Relaxed crystal structures

NbO2Br (Pnma), relaxed in r2SCAN+D4:
{"group": "Pbnm", "cell": {"a": 3.97, "b": 20.635, "c": 3.835}, "sites": [["Nb", "4c", 0.0743, 0.0639, 0.25], ["Br", "4c", 0.0057, 0.1816, 0.25], ["O", "4c", 0.5192, 0.0622, 0.25], ["O", "4c", 0.5089, 0.4595, 0.25]]}

Cu3OCl (Cmme), relaxed in r2SCAN+D4:
{"group": "Cmme", "cell": {"a": 5.698, "b": 5.904, "c": 9.648}, "sites": [["Cu", "4e", 0.25, 0.25, 0], ["Cu", "8m", 0, -0.0176, 0.2198], ["O", "4g", 0, 0.25, 0.119], ["Cl", "4g", 0, 0.75, 0.388]]}

Hg2OCl2 (P21/c), relaxed in r2SCAN+D4:
{"group": "P2_1/c", "cell": {"a": 9.537, "b": 7.057, "c": 6.692, "beta": 81.57}, "sites": [["Hg", "4e", 1.0162, 0.129, 0.7696], ["Hg", "4e", 0.316, 0.0969, 0.1461], ["O", "4e", 0.1109, 0.121, 0.0958], ["Cl", "4e", 0.178, 0.6182, 0.0304], ["Cl", "4e", 0.5391, 0.101, 0.2371]]}

Hg2OCl2 (P-1), relaxed in r2SCAN+D4:
{"group": "P-1", "cell": {"a": 3.864, "b": 6.973, "c": 8.929, "alpha": 81.16, "beta": 97.56, "gamma": 99.23}, "sites": [["Hg", "1a", 0, 0, 0], ["Hg", "1c", 0, 0.5, 0], ["Hg", "2i", 0.4026, 0.1958, 0.3201], ["O", "2i", -0.0132, 0.1844, 0.1512], ["Cl", "2i", 0.4719, 0.3632, 0.83], ["Cl", "2i", 0.8456, 0.2309, 0.5201]]}

Hg2OCl (P-1), relaxed in r2SCAN+rVV10:
{"group": "P-1", "cell": {"a": 3.81, "b": 6.397, "c": 8.417, "alpha": 66.93, "beta": 95.21, "gamma": 89.4}, "sites": [["Hg", "1a", 0, 0, 0], ["Hg", "1c", 0, 0.5, 0], ["Hg", "2i", 0.662, 0.0686, 0.3633], ["O", "2i", 0.0318, 0.1587, 0.1718], ["Cl", "2i", 0.5562, 0.6277, 0.218]]}

Hg3O2Cl2 (P21/c), relaxed in r2SCAN+rVV10:
{"group": "P2_1/c", "cell": {"a": 7.464, "b": 6.603, "c": 6.017, "beta": 87.5}, "sites": [["Hg", "2a", 0, 0, 0], ["Hg", "4e", 0.2362, 0.0397, 0.4762], ["O", "4e", 0.0937, 0.1783, 0.2423], ["Cl", "4e", 0.3881, 0.8934, 0.7652]]}

Bi2NbO5Cl (P-1), relaxed in r2SCAN+D4:
{"group": "P-1", "cell": {"a": 3.933, "b": 3.832, "c": 18.418, "alpha": 88.74, "beta": 85.27, "gamma": 90.11}, "sites": [["Nb", "2i", 0.9102, 0.2444, 0.0739], ["Bi", "2i", 0.3166, 0.8262, 0.2285], ["Bi", "2i", 0.7895, 0.2791, 0.3655], ["O", "2i", 0.4489, 0.2405, 0.0737], ["O", "2i", 0.9725, 0.745, 0.0473], ["O", "2i", 0.9198, 0.2143, 0.1749], ["O", "2i", 0.8261, 0.7773, 0.2966], ["O", "2i", 0.3235, 0.2782, 0.2978], ["Cl", "2i", 0.2727, 0.7576, 0.4388]]}

Bi4NbO7Cl3 (Cm), relaxed in r2SCAN+D4:
{"group": "Cm", "cell": {"a": 5.467, "b": 5.461, "c": 17.184, "beta": 98.38}, "sites": [["Nb", "2a", 0.02, 0, 0], ["Bi", "2a", 0.662, 0, 0.161], ["Bi", "2a", 0.2007, 0, 0.3095], ["Bi", "2a", 0.8234, 0, 0.5999], ["Bi", "2a", 0.3915, 0, 0.7487], ["O", "4b", 0.2422, 0.2542, 0.9841], ["O", "2a", 0.0522, 0, 0.1096], ["O", "4b", 0.4107, 0.2505, 0.2372], ["O", "4b", 0.6083, 0.25, 0.6761], ["Cl", "2a", 0.73, 0, 0.3936], ["Cl", "2a", 0.2891, 0, 0.5248], ["Cl", "2a", 0.9289, 0, 0.8303]]}

Bi4NbO7Cl3 (Pc), relaxed in r2SCAN+rVV10:
{"group": "Pc", "cell": {"a": 17.091, "b": 5.444, "c": 5.447, "beta": 98.31}, "sites": [["Nb", "2a", 0, 0.2461, 0.02], ["Bi", "2a", 0.16, 0.2374, 0.6398], ["Bi", "2a", 0.3093, 0.2566, 0.1882], ["Bi", "2a", 0.5993, 0.2496, 0.8135], ["Bi", "2a", 0.7495, 0.2501, 0.3813], ["O", "2a", 0.9933, 0.5343, 0.2166], ["O", "2a", 0.977, 0.0289, 0.2705], ["O", "2a", 0.1092, 0.2066, 0.055], ["O", "2a", 0.2356, 0.5028, 0.4006], ["O", "2a", 0.2374, 0.0031, 0.4015], ["O", "2a", 0.6764, 0.5, 0.5986], ["O", "2a", 0.6761, 0, 0.5984], ["Cl", "2a", 0.394, 0.2502, 0.7211], ["Cl", "2a", 0.5242, 0.2498, 0.2796], ["Cl", "2a", 0.8314, 0.26, 0.9191]]}

Bi4Nb4O15Cl2 (P-1), relaxed in r2SCAN+D4:
{"group": "P-1", "cell": {"a": 3.947, "b": 3.825, "c": 24.877, "alpha": 93.49, "beta": 86.7, "gamma": 90.09}, "sites": [["Nb", "2i", 0.0281, 0.0304, 0.0761], ["Nb", "2i", 0.8583, 0.5753, 0.1846], ["Bi", "2i", 0.2826, 0.2183, 0.2992], ["Bi", "2i", 0.7725, 0.7255, 0.4006], ["O", "1a", 0, 0, 0], ["O", "2i", 0.4784, 0.0314, 0.0782], ["O", "2i", 0.9626, 0.5381, 0.0957], ["O", "2i", 0.9222, 0.0655, 0.1646], ["O", "2i", 0.3995, 0.5728, 0.1852], ["O", "2i", 0.8829, 0.5843, 0.2594], ["O", "2i", 0.8019, 0.1962, 0.3495], ["O", "2i", 0.299, 0.6977, 0.3506], ["Cl", "2i", 0.2653, 0.2332, 0.4548]]}

Bi4Nb3O12Cl3 (P1), relaxed in r2SCAN+D4:
{"group": "P1", "cell": {"a": 3.915, "b": 3.82, "c": 23.582, "alpha": 89.47, "beta": 85.99, "gamma": 90.06}, "sites": [["Nb", "1a", 0.017, 0.996, 0.0831], ["Nb", "1a", 0.8509, 0.4926, 0.1984], ["Nb", "1a", 1.0167, 0.005, 0.9228], ["Bi", "1a", 0.2703, 0.0929, 0.3181], ["Bi", "1a", 0.7539, 0.5475, 0.4256], ["Bi", "1a", 0.1754, 0.0213, 0.6355], ["Bi", "1a", 0.6304, 0.5152, 0.743], ["O", "1a", 0.0034, 0.0004, 0.0037], ["O", "1a", 0.4723, 0.9957, 0.087], ["O", "1a", 0.9547, 0.4946, 0.1054], ["O", "1a", 0.9113, 0.9907, 0.1779], ["O", "1a", 0.3866, 0.4874, 0.2004], ["O", "1a", 0.8649, 0.4646, 0.278], ["O", "1a", 0.7854, 0.0421, 0.3729], ["O", "1a", 0.2815, 0.5425, 0.3736], ["O", "1a", 0.6523, 0.0183, 0.6898], ["O", "1a", 0.152, 0.5182, 0.6909], ["O", "1a", 0.5651, 0.0056, 0.9095], ["O", "1a", 0.0739, 0.5057, 0.9096], ["Cl", "1a", 0.2371, 0.0312, 0.486], ["Cl", "1a", 0.6981, 0.5246, 0.5809], ["Cl", "1a", 0.1056, 0.0119, 0.8012]]}

Hg2OCl (P2/c), relaxed in r2SCAN+rVV10:
{"group": "P2/c", "cell": {"a": 6.387, "b": 6.246, "c": 12.451, "beta": 136.76}, "sites": [["Hg", "2c", 0, 0.5, 0], ["Hg", "2e", 0, 0.3906, 0.25], ["Hg", "4g", 0.0278, 0.0208, 0.1469], ["O", "4g", 0.1606, 0.1995, 0.0437], ["Cl", "4g", 0.3977, 0.6855, 0.359]]}

NbSb2O5Cl (P-1), relaxed in r2SCAN+D4:
{"group": "P-1", "cell": {"a": 4.012, "b": 3.889, "c": 18.283, "alpha": 89.97, "beta": 84.56, "gamma": 91.99}, "sites": [["Nb", "2i", 0.8918, 0.2511, 0.0714], ["Sb", "2i", 0.2164, 0.9009, 0.2283], ["Sb", "2i", 0.6744, 0.3776, 0.36], ["O", "2i", 0.4473, 0.2473, 0.0714], ["O", "2i", 0.9679, 0.749, 0.0466], ["O", "2i", 0.9141, 0.2147, 0.1736], ["O", "2i", 0.7968, 0.7946, 0.2944], ["O", "2i", 0.2975, 0.2968, 0.2946], ["Cl", "2i", 0.2676, 0.7602, 0.4353]]}
